Relaxed crystal structures

Rb4SiS4 (P42/nmc), relaxed in r2SCAN+rVV10:
{"group": "P4_2/nmc", "origin": 2, "cell": {"a": 9.006, "c": 6.868}, "sites": [["Rb", "8g", 0.25, 0.0284, 0.6002], ["Si", "2a", 0.75, 0.25, 0.75], ["S", "8g", 0.25, 0.5518, 0.0771]]}
